Relaxed structures: amorphous SiO2/HfO2 with an oxide layer of 75% Ag and 25% Sc

Each slab has the added oxide between SiO2 below and HfO2 above. Learned potentials melted, quenched and relaxed it. DFT then relaxed only its middle, for up to 12 steps.

A slab (Ag6Hf24O102Sc2Si24), relaxed in r2SCAN:
158
Lattice="10.5 0 0 0 10.5 0 0 0 29" pbc="T T F"
O 7.376 3.233 5.181
O 6.539 0.26 5.59
Si 7.037 1.801 5.967
O 9.09 5.178 6.082
O 6.461 5.6 6.136
Si 7.638 4.477 6.223
O 8.537 1.467 6.495
O 4.227 7.091 6.595
O 10.352 9.984 6.551
O 5.668 2.308 6.707
O 6.605 8.215 6.654
O 0.634 2.072 6.775
O 10.481 7.232 6.81
Si 6.073 9.755 6.806
O 4.453 9.65 6.943
Si 5.798 6.813 6.965
Si 9.944 0.983 7.081
O 2.06 8.692 7.077
O 3.15 3.108 7.172
O 0.946 4.693 7.183
Si 10.15 5.696 7.207
Si 0.469 8.68 7.327
Si 3.575 8.362 7.413
Si 1.544 3.213 7.513
O 7.687 3.846 7.721
Si 4.573 2.698 7.832
O 6.627 10.364 8.222
O 5.784 6.479 8.572
O 9.738 0.863 8.682
O 5.279 3.87 8.747
O 9.519 5.755 8.7
O 4.537 1.378 8.788
O 0.088 8.867 8.909
O 3.736 7.984 9.002
O 1.504 2.949 9.1
Si 6.876 3.673 9.105
Si 5.978 0.838 9.354
O 6.949 2.128 9.655
Si 4.706 6.873 9.725
Si 10.31 10.249 9.728
O 7.496 4.792 10.119
O 1.249 0.407 10.152
Si 8.957 5.569 10.205
O 3.819 5.629 10.34
Si 1.665 1.95 10.36
O 5.697 10.437 10.644
O 3.175 1.932 10.933
O 9.206 10.249 10.901
O 9.875 4.493 10.954
O 5.546 7.435 10.995
O 9.102 6.917 11.088
O 0.784 2.538 11.585
O 0.815 8.462 11.678
Si 3.379 5.242 11.861
Si 0.441 4.064 12.032
O 1.782 5.004 11.979
Si 5.723 10.449 12.246
Si 10.078 7.639 12.252
Si 3.617 2.216 12.462
O 4 3.827 12.464
Si 8.85 10.223 12.487
Si 5.205 7.511 12.59
O 7.257 0.053 12.723
O 4.983 1.336 12.735
Ag 1.845 10.023 12.676
O 3.856 6.533 12.761
O 4.95 9.136 12.831
O 9.041 8.7 13.01
O 9.683 0.813 13.342
O 10.475 6.581 13.41
O 2.499 1.634 13.495
O 10.463 3.878 13.561
O 6.284 6.96 13.627
Sc 0.611 2.034 14.29
Ag 8.191 6.654 14.663
Ag 5.579 2.365 14.761
Ag 5.356 5.438 14.79
Sc 0.774 5.477 14.841
Ag 8.166 1.221 14.962
O 1.501 3.575 15.483
O 4.144 3.891 15.469
O 10.361 1.218 16.012
O 2.35 6.466 15.975
O 9.86 6.04 16.098
Si 2.903 3.263 16.23
Ag 1.655 8.456 16.297
O 6.606 1.37 16.353
O 3.063 1.679 16.568
O 2.791 3.952 17.739
Hf 9.995 0.761 17.84
Hf 3.095 6.136 17.787
O 4.837 7.559 17.818
O 4.905 5.053 17.95
O 8.065 7.404 17.917
O 1.241 9.953 17.877
O 8.269 10.035 17.883
O 7.949 4.848 17.987
Hf 9.633 6.027 18.031
Hf 6.648 0.849 18.151
O 4.665 10.477 18.191
O 1.101 5.587 18.307
Hf 2.776 0.919 18.367
Hf 6.401 6.343 18.393
O 0.884 2.033 18.638
O 8.547 1.983 18.558
O 6.156 2.514 19.221
O 2.779 7.667 19.197
Hf 1.378 3.843 19.4
O 10.042 7.58 19.405
Hf 4.665 8.857 19.421
Hf 7.979 3.588 19.513
Hf 4.592 3.756 19.485
Hf 8.224 8.793 19.468
Hf 1.147 8.771 19.591
O 3.173 2.351 19.681
O 9.87 4.529 19.815
O 6.399 7.678 19.858
O 6.542 10.136 19.946
O 9.965 10.123 19.942
O 3.01 5.019 20.022
O 6.394 4.955 20.03
O 2.871 10.07 20.013
O 1.197 3.729 21.629
O 4.691 3.729 21.627
O 8.194 3.734 21.623
O 1.192 8.98 21.625
O 4.7 8.981 21.623
O 8.19 8.982 21.626
O 1.193 1.005 21.825
O 4.696 1.005 21.819
O 8.194 1.01 21.81
O 1.196 6.255 21.821
O 4.694 6.257 21.817
O 8.193 6.257 21.818
Hf 2.945 5.14 22.113
Hf 6.443 5.141 22.108
Hf 9.944 5.143 22.108
Hf 2.943 10.392 22.108
Hf 6.446 10.389 22.108
Hf 9.941 10.392 22.109
Hf 1.194 2.478 23.213
Hf 4.696 2.474 23.21
Hf 8.194 2.476 23.205
Hf 1.194 7.726 23.209
Hf 4.695 7.726 23.208
Hf 8.193 7.727 23.209
O 2.946 1.327 23.636
O 6.448 1.325 23.633
O 9.939 1.328 23.636
O 2.943 3.768 23.587
O 6.442 3.767 23.578
O 9.942 3.77 23.58
O 2.946 6.578 23.636
O 6.442 6.576 23.635
O 9.944 6.578 23.634
O 2.944 9.019 23.577
O 6.443 9.018 23.584
O 9.939 9.019 23.581

A slab (Ag6Hf24O102Sc2Si24), relaxed in r2SCAN:
158
Lattice="10.5 0 0 0 10.5 0 0 0 28" pbc="T T F"
O 6.931 1.698 5.068
O 6.355 4.455 5.298
O 7.755 9.486 5.292
O 8.863 3.273 5.417
O 6.727 7.056 5.567
Si 7.271 3.165 5.712
O 9.401 7.14 5.655
Si 6.895 0.259 5.87
O 0.881 2.665 5.905
O 5.298 10.439 5.872
O 4.234 6.1 5.982
Si 8.002 7.991 5.954
Si 5.842 5.8 6.113
O 1.516 6.285 6.121
O 3.029 1.208 6.49
O 3.01 3.944 6.512
Si 10.006 3.238 6.554
Si 2.876 5.554 6.706
Si 10.464 6.344 6.661
Si 2.219 2.569 6.824
O 10.113 4.796 7
Si 4.367 0.51 7.075
O 7.133 3.147 7.325
O 7.339 0.576 7.428
O 8.03 8.326 7.539
O 6.109 5.636 7.7
O 9.803 2.257 7.873
O 5.075 1.674 7.978
O 4.183 9.731 8.037
O 10.271 7.116 8.085
Si 6.678 1.872 8.195
O 2.779 5.827 8.306
O 1.797 2.549 8.404
Si 8.895 7.682 8.743
Si 0.321 2.802 9.072
Si 6.293 6.371 9.125
O 5.543 7.793 9.216
O 7.898 6.546 9.385
O 0.553 4.383 9.472
Si 4.619 9.123 9.498
Si 1.924 5.256 9.591
O 7.383 1.958 9.671
O 9.359 8.676 9.918
O 5.695 5.302 10.2
O 3.269 8.535 10.229
O 10.122 2.066 10.318
O 3.075 4.346 10.279
O 5.308 10.217 10.419
O 1.59 6.529 10.546
Si 8.585 1.708 10.771
Si 4.371 4.918 11.062
Si 2.761 7.412 11.239
O 8.632 0.216 11.341
Ag 4.759 1.611 11.296
Si 8.954 9.128 11.433
O 3.908 6.353 11.733
O 8.264 2.668 12.021
O 7.657 8.397 11.988
O 4.701 3.722 12.065
Ag 7.303 6.401 12.433
O 10.235 8.858 12.449
Ag 6.056 9.939 12.647
O 2.261 8.062 12.652
O 1.548 0.173 13.198
Si 1.131 9.152 13.269
Si 8.323 3.501 13.381
O 9.704 4.32 13.494
O 7.129 4.55 13.481
O 6.011 1.599 13.764
Sc 5.284 3.813 13.943
Ag 2.982 1.421 14.18
Ag 9.402 7.093 14.172
O 4.824 5.814 14.407
O 1.123 5.756 14.472
Sc 2.703 6.954 14.634
Ag 10.494 0.965 14.738
O 8.179 2.53 14.744
Si 0.167 4.509 14.795
O 1.114 8.491 14.77
Si 7.049 1.239 14.909
O 7.794 10.322 14.903
O 7.151 7.537 14.99
O 4.441 8.203 14.997
O 0.94 3.134 15.091
Si 5.61 7.042 15.135
O 4.151 2.914 15.169
O 9.751 4.67 16.217
Hf 8.015 8.943 16.43
O 6.603 1.593 16.476
O 9.857 9.981 16.514
O 2.543 7.186 16.663
O 9.567 7.468 16.684
O 6.152 4.183 16.789
O 5.537 6.808 16.766
O 2.639 9.738 16.793
O 2.614 4.522 16.856
O 6.066 9.481 16.877
O 2.571 1.988 16.997
O 9.694 2.119 16.962
Hf 7.975 3.223 17.029
Hf 0.874 8.643 16.964
Hf 4.238 3.334 17.108
Hf 0.969 3.258 17.181
Hf 4.276 8.572 17.174
Hf 9.583 6.113 18.228
Hf 6.176 0.519 18.309
Hf 9.689 0.64 18.327
O 8.067 4.72 18.347
Hf 6.199 5.732 18.333
Hf 2.586 5.919 18.324
O 8.002 9.997 18.279
Hf 2.624 0.581 18.367
O 0.721 4.825 18.477
O 4.375 4.818 18.602
O 0.857 9.98 18.551
O 4.384 10.029 18.634
O 4.558 2.017 18.658
O 7.774 2.05 18.727
O 7.775 7.189 18.697
O 0.848 7.346 18.67
O 0.871 2.007 18.84
O 4.18 7.356 18.8
O 2.601 0.893 20.424
O 6.104 0.894 20.423
O 9.599 0.887 20.421
O 2.595 6.142 20.422
O 6.102 6.144 20.419
O 9.605 6.137 20.42
O 2.602 3.418 20.612
O 6.101 3.42 20.61
O 9.601 3.413 20.616
O 2.602 8.668 20.613
O 6.101 8.67 20.611
O 9.603 8.665 20.613
Hf 0.852 2.3 20.905
Hf 4.351 2.303 20.905
Hf 7.85 2.3 20.906
Hf 0.851 7.548 20.906
Hf 4.35 7.554 20.902
Hf 7.85 7.551 20.9
Hf 2.601 4.886 22.004
Hf 6.101 4.887 22.001
Hf 9.601 4.885 22.004
Hf 2.602 10.135 22.005
Hf 6.102 10.136 22.004
Hf 9.601 10.134 22.004
O 0.849 0.925 22.376
O 4.351 0.928 22.375
O 7.852 0.927 22.38
O 0.852 3.735 22.431
O 4.352 3.737 22.43
O 7.848 3.737 22.431
O 0.848 6.176 22.381
O 4.349 6.178 22.372
O 7.851 6.178 22.372
O 0.852 8.984 22.432
O 4.352 8.986 22.432
O 7.85 8.986 22.427

A slab (Ag6Hf24O102Sc2Si24), relaxed in r2SCAN:
158
Lattice="10.5 0 0 0 10.5 0 0 0 29" pbc="T T F"
O 0.493 5.216 5.441
O 2.573 7.153 5.629
O 10.473 7.84 5.884
O 10.097 2.412 6.045
Si 1.056 6.641 6.067
O 5.292 7.533 6.149
O 3.752 9.564 6.181
O 7.954 8.522 6.295
Si 0.107 3.94 6.434
O 7.368 5.939 6.509
Si 3.743 7.962 6.481
O 5.491 1.182 6.648
Si 6.806 7.455 6.765
Si 9.496 8.738 6.837
O 10.063 10.273 6.772
O 2.925 1.389 6.92
Si 4.159 0.345 7.074
O 1.523 3.655 7.138
O 8.011 1.134 7.181
Si 9.605 1.288 7.153
O 6.892 3.44 7.302
O 9.396 4.462 7.371
Si 7.82 4.749 7.535
Si 6.64 1.864 7.579
O 1.114 6.364 7.659
Si 2.595 2.684 7.811
O 3.295 7.754 8.046
O 3.906 3.559 8.13
O 6.683 7.696 8.377
O 9.544 8.254 8.398
O 10.08 1.79 8.647
O 5.128 5.672 8.598
O 4.412 10.347 8.61
Si 2.109 6.927 8.791
O 6.284 1.548 9.144
O 7.615 5.301 9.053
O 2.072 2.208 9.247
Si 4.027 4.717 9.251
Si 6.416 6.373 9.261
O 2.726 5.624 9.533
O 0.714 10.235 9.45
Si 0.742 1.343 9.676
Si 0.015 8.796 9.693
Si 5.269 0.467 9.836
O 1.265 7.789 9.784
O 4.54 4.002 10.612
O 6.021 9.756 10.601
O 4.266 1.335 10.735
O 6.153 6.985 10.724
Ag 9.176 5.085 10.793
O 0.377 1.76 11.171
O 9.997 8.704 11.253
Si 4.081 2.743 11.552
Si 5.934 8.418 11.56
O 2.552 2.992 11.95
O 1.948 9.214 12.083
O 0.189 4.154 12.193
O 0.998 6.681 12.245
O 4.451 8.431 12.211
Si 1.007 2.724 12.332
Si 0.662 8.27 12.395
O 7.061 8.405 12.677
O 5.024 2.572 12.869
O 9.065 6.095 12.912
Si 3.292 9.238 13.012
Si 0.086 5.579 13.056
O 3.631 0.285 13.323
Ag 8.323 10.278 13.315
O 0.831 2.082 13.755
Si 4.818 1.309 13.946
O 0.304 8.476 13.994
O 6.209 0.53 14.12
Sc 7.792 7.183 14.108
O 2.885 8.423 14.366
O 0.608 5.322 14.524
O 6.845 5.526 14.684
O 9.285 0.713 15.105
Si 1.482 8.573 15.208
O 4.264 1.97 15.317
Ag 7.12 2.566 15.472
O 8.113 8.573 15.529
Hf 0.644 1.396 15.622
Ag 5.635 9.409 15.577
Ag 5.386 6.516 15.804
O 3.326 5.013 15.874
O 1.412 10.061 15.85
Ag 8.29 5.078 16.02
O 1.711 3.047 16.344
Hf 1.413 5.179 16.322
O 1.365 7.489 16.421
Hf 3.867 3.284 16.716
Hf 8.555 10.115 16.678
O 6.884 0.647 17
O 4.64 8.076 16.959
O 9.968 4.82 17.112
O 6.033 3.127 17.298
O 10.094 1.152 17.362
O 9.716 8.847 17.994
O 4.443 4.925 18.081
O 3.365 2.258 18.415
O 1.625 5.155 18.46
Sc 1.333 8.584 18.45
O 3.024 9.755 18.489
Hf 6.43 4.714 18.64
O 6.885 8.563 18.593
Hf 6.574 1.499 18.766
Hf 4.811 8.496 18.788
O 8.181 3.059 18.965
O 8.135 6.016 18.974
Hf 10.031 5.023 19.07
Hf 9.705 1.613 19.21
O 2.902 7.431 19.201
O 8.163 0.351 19.263
Hf 8.554 8.028 19.34
Hf 3.307 5.586 19.496
O 5.217 0.126 19.592
Hf 3.036 0.853 19.602
O 0.836 0.097 19.721
O 5.383 6.563 19.709
O 0.073 6.937 19.695
O 0.301 3.271 19.788
O 5.703 3.27 19.823
O 4.205 1.579 21.364
O 9.455 1.576 21.36
O 4.205 5.083 21.366
O 9.456 5.078 21.356
O 4.204 8.579 21.367
O 9.454 8.577 21.357
O 1.485 1.576 21.564
O 6.734 1.575 21.55
O 1.486 5.075 21.56
O 6.735 5.076 21.552
O 1.485 8.578 21.562
O 6.731 8.574 21.558
Hf 0.372 3.325 21.846
Hf 5.62 3.325 21.842
Hf 0.372 6.826 21.842
Hf 5.617 6.823 21.849
Hf 0.371 10.325 21.845
Hf 5.62 10.326 21.844
Hf 8.206 1.573 22.942
Hf 8.208 5.073 22.941
Hf 8.209 8.572 22.943
Hf 2.959 1.576 22.952
Hf 2.957 5.075 22.953
Hf 2.957 8.576 22.954
O 4.255 3.329 23.318
O 9.503 3.328 23.316
O 4.254 6.827 23.328
O 9.503 6.823 23.313
O 4.256 10.328 23.323
O 9.504 10.322 23.316
O 1.812 3.326 23.377
O 7.061 3.323 23.365
O 1.812 6.826 23.373
O 7.062 6.821 23.371
O 1.813 10.326 23.377
O 7.063 10.327 23.366

A slab (Ag6Hf24O102Sc2Si24), relaxed in r2SCAN:
158
Lattice="10.5 0 0 0 10.5 0 0 0 29" pbc="T T F"
O 1.396 0.926 5.456
O 4.021 1.155 5.498
O 2.792 8.955 5.503
O 6.609 2.054 5.652
O 0.823 3.657 5.762
Si 2.76 0.124 5.917
O 9.337 1.757 5.904
O 4.731 3.863 6.027
O 4.261 6.503 5.953
Si 0.438 2.083 6.146
Si 5.057 2.26 6.184
Si 2.963 7.455 6.334
O 1.676 6.366 6.351
O 9.622 5.495 6.563
Si 7.914 2.068 6.657
Si 0.707 5.04 6.7
Si 5.08 5.308 6.752
O 6.716 5.609 6.764
Si 8.201 5.135 7.333
O 8.079 3.522 7.361
O 2.84 0.066 7.536
O 0.707 1.94 7.728
O 7.493 1.018 7.847
O 5.08 1.998 7.797
O 3.342 8.028 7.811
O 5.368 9.921 8.111
O 1.086 4.467 8.212
O 4.499 5.243 8.281
Si 3.788 9.513 8.304
Si 6.01 0.874 8.526
O 8.447 5.785 8.79
Si 0.792 3.009 8.931
O 9.952 7.695 9.45
O 9.97 3.331 9.806
Si 3.995 5.13 9.79
O 2.387 5.42 9.865
O 3.555 9.722 9.91
O 0.4 10.099 9.921
O 6.067 1.403 10.048
O 1.637 2.079 10.01
Si 9.073 6.479 10.095
O 4.465 3.677 10.261
Si 0.156 8.63 10.561
Si 0.906 0.845 10.829
O 4.194 6.428 10.905
O 1.64 7.93 10.881
Si 5.128 2.376 10.98
Si 2.502 6.564 11.023
O 7.847 7.005 11.001
O 10.126 5.832 11.202
Si 9.777 3.039 11.397
Si 3.485 10.36 11.406
O 3.986 1.384 11.478
O 10.134 1.465 11.629
O 8.296 3.551 11.655
O 9.595 8.73 11.822
O 1.934 0.125 11.86
O 5.856 2.993 12.238
Si 8.155 7.947 12.317
O 0.344 3.758 12.42
O 2.036 5.856 12.388
O 6.752 8.758 12.473
O 4.238 9.424 12.481
Si 0.471 5.382 12.556
Si 7.222 3.551 12.878
Ag 5.041 6.265 13.232
O 6.118 0.539 13.408
Si 5.63 9.501 13.39
O 6.939 4.974 13.491
O 8.461 7.261 13.692
O 7.805 2.484 13.937
O 0.127 5.95 13.998
Ag 1.514 2.02 14.11
Ag 0.346 8.138 14.165
Si 7.098 1.165 14.548
O 0.897 10.183 14.628
O 8.273 0.123 14.911
O 5.265 9.014 14.892
Sc 7.707 5.958 15.1
Ag 2.902 9.418 15.136
O 1.805 3.937 15.416
Ag 3.864 5.004 15.527
O 5.657 6.276 15.601
Hf 9.979 0.19 15.846
O 6.191 1.559 15.805
O 8.995 4.593 15.904
Sc 0.29 5.281 15.95
O 7.871 7.627 16.281
O 3.162 1.335 16.431
O 10.312 2.016 16.384
Hf 5.807 7.815 16.891
Hf 4.948 0.591 16.976
Hf 1.916 2.758 17.123
O 4.037 9.205 17.325
O -0.001 6.755 17.398
O 10.15 9.592 17.501
O 6.663 9.744 17.501
Hf 8.986 3.22 17.74
O 3.375 3.983 17.673
O 7.272 4.151 17.739
O 0.348 4.189 17.763
Hf 8.894 7.886 18.005
O 4.422 6.827 18.239
O 6.931 7.122 18.469
O 5.493 1.336 18.701
O 8.665 1.335 18.663
O 1.212 1.57 18.673
Hf 3.501 8.436 19.121
Hf 7.035 0.135 19.242
Hf 3.603 5.181 19.214
Hf 0.083 0.107 19.267
Hf 7.247 5.332 19.302
Hf 0.39 5.641 19.265
O 2.138 6.751 19.322
Ag 3.351 1.508 19.528
O 9.088 6.579 19.518
O 8.972 4.073 19.669
O 1.762 9.446 19.692
O 8.776 9.381 19.688
O 5.407 4.482 19.804
O 5.258 9.24 19.817
O 1.868 4.227 19.851
O 0.101 0.149 21.408
O 3.611 0.149 21.41
O 7.1 0.149 21.411
O 0.105 5.4 21.408
O 3.609 5.398 21.409
O 7.103 5.399 21.409
O 0.105 2.869 21.597
O 3.607 2.868 21.599
O 7.109 2.869 21.601
O 0.101 8.12 21.611
O 3.604 8.119 21.608
O 7.099 8.118 21.61
Hf 1.857 3.983 21.886
Hf 5.357 3.986 21.886
Hf 8.856 3.984 21.887
Hf 1.853 9.231 21.892
Hf 5.352 9.236 21.898
Hf 8.849 9.232 21.895
Hf 0.103 1.396 22.991
Hf 3.605 1.397 22.993
Hf 7.105 1.398 22.995
Hf 0.102 6.643 22.998
Hf 3.603 6.644 22.997
Hf 7.099 6.643 22.999
O 1.853 0.097 23.364
O 5.353 0.101 23.374
O 8.85 0.098 23.367
O 1.854 2.539 23.411
O 5.356 2.543 23.412
O 8.857 2.542 23.417
O 1.853 5.344 23.364
O 5.354 5.346 23.368
O 8.853 5.346 23.366
O 1.853 7.787 23.42
O 5.35 7.79 23.427
O 8.849 7.787 23.422

A slab (Ag6Hf24O102Sc2Si24), relaxed in r2SCAN:
158
Lattice="10.5 0 0 0 10.5 0 0 0 28" pbc="T T F"
O 1.267 0.123 5.045
O 0.49 7.967 5.15
O 6.557 0.323 5.24
O 2.345 2.781 5.217
O 9.202 10.196 5.286
O 3.813 0.568 5.357
O 9.549 5.747 5.538
O 5.148 8.707 5.646
Si 0.176 9.542 5.617
Si 2.338 1.19 5.675
O 1.743 5.409 5.702
O 7.135 4.186 5.863
O 4.388 4.452 5.93
Si 0.481 6.482 5.935
Si 5.132 10.328 5.902
O 7.004 6.656 5.959
Si 2.765 4.144 6.072
Si 8.097 5.47 6.239
Si 7.849 10.387 6.17
Si 6.256 7.944 6.577
Si 5.749 4.013 6.754
O 7.51 8.94 6.841
O 0.181 9.492 7.232
O 1.971 1.234 7.258
O 5.652 2.505 7.308
O 7.8 0.941 7.432
O 5.297 0.058 7.528
O 0.517 6.892 7.509
O 2.685 3.723 7.643
O 8.501 5.274 7.814
O 5.387 7.601 7.908
Si 6.307 1.23 8.079
O 5.978 4.854 8.144
Si 0.326 8.301 8.3
Si 2.272 2.344 8.388
Si 7.346 5.183 8.934
O 1.64 8.607 9.193
O 9.54 8.217 9.267
O 3.349 1.601 9.38
O 1.185 2.922 9.496
Si 5.737 7.39 9.508
O 7.178 6.645 9.576
O 6.412 1.332 9.664
O 7.559 4.039 10.025
O 4.699 6.436 10.273
O 5.931 8.714 10.435
O 2.843 4.8 10.499
Si 1.8 3.622 10.847
Si 9.567 7.791 10.836
Si 1.789 8.742 10.803
Si 3.19 1.101 10.927
O 9.778 6.172 10.893
O 2.43 10.197 11.123
Si 6.192 1.199 11.249
Si 3.476 6.11 11.268
O 2.631 7.49 11.332
O 0.323 8.613 11.479
O 4.638 0.988 11.598
Si 7.42 4.027 11.642
O 8.283 8.256 11.644
O 2.42 2.337 11.693
Si 6.793 8.855 11.841
O 0.845 4.308 11.934
O 6.995 10.489 11.938
O 6.686 2.575 11.983
O 8.944 3.887 12.169
Si 9.973 5.147 12.15
O 6.74 5.263 12.328
O 3.64 5.694 12.816
O 6.231 8.162 13.162
O 9.944 6.022 13.468
Ag 1.796 3.152 13.939
Ag 7.475 1.967 13.97
Sc 7.082 6.217 14.097
Si 3.785 5.874 14.448
Ag 8.529 9.381 14.647
O 5.344 5.864 14.803
O 3.278 4.459 15.131
O 3.069 7.171 15.084
Ag 5.395 8.987 15.058
Ag 5.434 3.418 15.232
O 8.082 4.675 15.175
Ag 9.969 2.54 15.267
O 8.504 0.927 15.417
O 8.282 7.31 15.401
Hf 9.863 5.826 15.492
O 0.703 4.329 15.702
O 0.445 7.14 16.575
O 3.886 9.553 16.782
O 3.785 2.256 16.887
O 6.485 2.354 16.94
Hf 2.489 7.818 16.93
O 1.287 2.133 17.033
Hf 2.44 3.928 16.983
O 1.361 9.576 17.017
O 6.605 9.392 17.075
O 9.043 9.404 17.145
Sc 7.642 4.19 17.169
O 6.561 6.018 17.198
Hf 2.693 0.607 17.448
Hf 7.961 0.699 17.414
O 9.18 5.528 17.494
O 2.264 5.848 17.529
Hf 7.943 7.657 17.483
O 8.95 2.682 17.611
O 4.141 7.57 18.287
O 4.101 4.221 18.36
Hf 5.222 2.414 18.519
Hf 0.378 6.109 18.514
Hf 5.223 9.365 18.518
Hf 0.066 2.258 18.647
Hf 5.239 5.889 18.634
Hf 10.499 9.363 18.559
O 4.111 0.621 18.867
O 9.392 0.591 18.882
O 1.063 4.102 18.907
O 9.407 7.629 18.893
O 6.617 0.71 19.012
O 6.581 4.112 19.046
O 1.467 7.812 19.027
O 1.417 0.635 19.092
O 6.591 7.734 19.096
O 0.212 2.424 20.705
O 5.458 2.43 20.71
O 0.203 5.928 20.709
O 5.455 5.924 20.695
O 0.205 9.419 20.71
O 5.458 9.42 20.703
O 2.736 2.422 20.904
O 7.985 2.426 20.898
O 2.729 5.924 20.897
O 7.983 5.927 20.907
O 2.733 9.422 20.898
O 7.984 9.428 20.911
Hf 1.621 0.672 21.19
Hf 6.872 0.676 21.194
Hf 1.62 4.173 21.188
Hf 6.869 4.177 21.189
Hf 1.615 7.673 21.192
Hf 6.871 7.675 21.189
Hf 4.204 2.424 22.293
Hf 9.456 2.426 22.287
Hf 4.206 5.923 22.28
Hf 9.454 5.925 22.296
Hf 4.204 9.421 22.286
Hf 9.456 9.425 22.297
O 0.249 0.675 22.66
O 3.058 0.671 22.717
O 5.497 0.673 22.661
O 8.309 0.682 22.722
O 0.249 4.177 22.66
O 3.058 4.175 22.714
O 5.498 4.18 22.661
O 8.307 4.174 22.717
O 0.248 7.676 22.67
O 3.057 7.673 22.713
O 5.497 7.67 22.656
O 8.306 7.676 22.722

A slab (Ag6Hf24O102Sc2Si24), relaxed in r2SCAN:
158
Lattice="10.5 0 0 0 10.5 0 0 0 29" pbc="T T F"
O 7.506 3.908 5.303
O 5.923 6.235 5.493
O 10.264 2.8 5.581
Si 8.931 3.667 6.089
O 4.933 3.802 6.136
Si 6.281 4.722 6.064
O 3.517 6.931 6.122
O 5.306 8.948 6.135
O 1.143 0.468 6.211
O 2.437 2.69 6.217
O 4.754 1.205 6.429
O 9.44 5.187 6.399
Si 5.055 7.336 6.359
Si 0.943 2.064 6.496
O 1.452 8.335 6.617
Si 3.985 2.627 6.766
O 1.377 5.684 6.942
Si 2.263 7.018 7.125
Si 4.836 10.209 7.093
Si 1.723 9.815 7.196
O 8.547 2.899 7.472
O 3.308 9.922 7.521
O 6.855 5.044 7.554
Si 10.419 5.594 7.62
O 5.298 7.05 7.946
O 0.447 2.175 8.066
O 3.798 2.827 8.37
O 10.167 6.987 8.397
O 5.816 10.239 8.399
Si 6.586 6.3 8.538
O 7.691 7.498 8.603
O 1.031 9.946 8.617
Si 9.658 3 8.651
O 2.628 7.058 8.706
O 10.247 4.505 8.803
Si 9.02 7.381 9.485
Si 5.941 0.407 9.865
O 7.381 1.093 10.02
Si 3.702 2.591 9.954
O 6.295 5.825 10.049
O 9.407 8.845 10.011
Si 0.432 9.409 10.017
O 9.539 2.377 10.118
O 4.859 1.529 10.214
Si 2.653 7.373 10.31
O 2.249 2.034 10.402
O 1.276 8.161 10.599
O 7.553 3.703 10.706
O 8.773 6.201 10.652
O 3.998 3.902 10.837
Si 8.137 2.205 10.896
O 0.478 0.119 11.043
O 5.693 9.788 10.97
Si 7.388 5.265 11.112
O 2.54 5.981 11.101
O 3.853 8.146 11.055
Si 1.752 0.973 11.53
Ag 0.155 5.218 11.555
O 3.029 10.499 11.741
Si 4.329 9.514 11.828
Si 3.289 4.82 11.971
O 8.327 1.717 12.428
O 1.902 4.156 12.575
O 7.093 5.36 12.648
O 1.138 1.7 12.831
O 5.884 2.544 13.089
O 4.284 5.21 13.152
O 4.817 9.699 13.34
Si 7.314 2.043 13.661
Si 1.846 2.901 13.672
O 3.333 2.447 13.949
Ag 9.584 4.611 14.136
Hf 5.876 4.47 14.176
Sc 4.718 1.165 14.426
O 7.799 3.323 14.545
Ag 6.353 8.852 14.504
O 6.954 0.958 14.815
O 9.994 6.683 14.827
O 0.981 3.455 14.904
O 6.786 5.812 15.288
O 3.474 0.008 15.463
O 5.284 3.154 15.762
Hf 8.397 6.716 15.92
Ag 9.894 9.8 15.862
O 0.811 0.91 15.965
Ag 1.183 7.167 16.018
O 7.893 8.658 16.009
Si 2.34 0.594 16.392
Sc 7.423 2.406 16.547
O 9.258 3.32 16.828
O 2.712 2.108 16.941
Hf 0.77 3.07 16.913
O 2.798 7.353 17.347
O 8.277 0.749 17.483
Hf 4.235 3.565 17.632
O 5.149 5.268 17.579
O 2.096 4.471 17.672
O 8.919 6.387 17.751
Hf 7.239 9.4 17.809
O 2.361 10.203 17.785
O 5.421 10.368 17.755
O 6.097 2.602 18.193
Hf 3.924 8.752 18.219
O 5.96 7.902 18.261
O 0.391 1.94 18.66
Ag 8.672 4.042 18.767
O 8.926 8.979 18.832
Hf 2.199 6.12 19.101
O 0.883 7.658 19.187
Hf 9.306 0.544 19.281
O 3.748 2.265 19.276
Hf 5.529 6.14 19.295
Hf 2.11 1.027 19.371
Hf 5.446 1.116 19.369
Hf 9.646 6.994 19.484
O 3.825 7.453 19.654
O 7.27 0.092 19.793
O 3.881 4.927 19.789
O 0.328 5.25 19.787
O 3.843 10.239 19.835
O 7.275 5.272 19.86
O 0.505 10.283 19.917
O 2.122 1.033 21.474
O 5.623 1.037 21.474
O 9.124 1.032 21.475
O 2.121 6.281 21.458
O 5.619 6.285 21.457
O 9.125 6.281 21.461
O 2.122 3.751 21.658
O 5.624 3.756 21.661
O 9.126 3.751 21.656
O 2.122 9.006 21.665
O 5.624 9.009 21.668
O 9.122 9.005 21.665
Hf 0.375 4.868 21.94
Hf 3.872 4.867 21.939
Hf 7.376 4.867 21.937
Hf 0.373 10.12 21.956
Hf 3.873 10.12 21.956
Hf 7.374 10.121 21.958
Hf 2.122 7.527 23.047
Hf 5.622 7.527 23.047
Hf 9.122 7.529 23.048
Hf 2.123 2.283 23.056
Hf 5.624 2.285 23.055
Hf 9.125 2.285 23.055
O 0.376 0.986 23.432
O 3.874 0.986 23.431
O 7.374 0.988 23.433
O 0.376 6.231 23.416
O 3.871 6.23 23.415
O 7.371 6.233 23.411
O 0.373 3.43 23.474
O 3.872 3.428 23.472
O 7.376 3.43 23.471
O 0.371 8.673 23.478
O 3.871 8.671 23.476
O 7.373 8.673 23.48
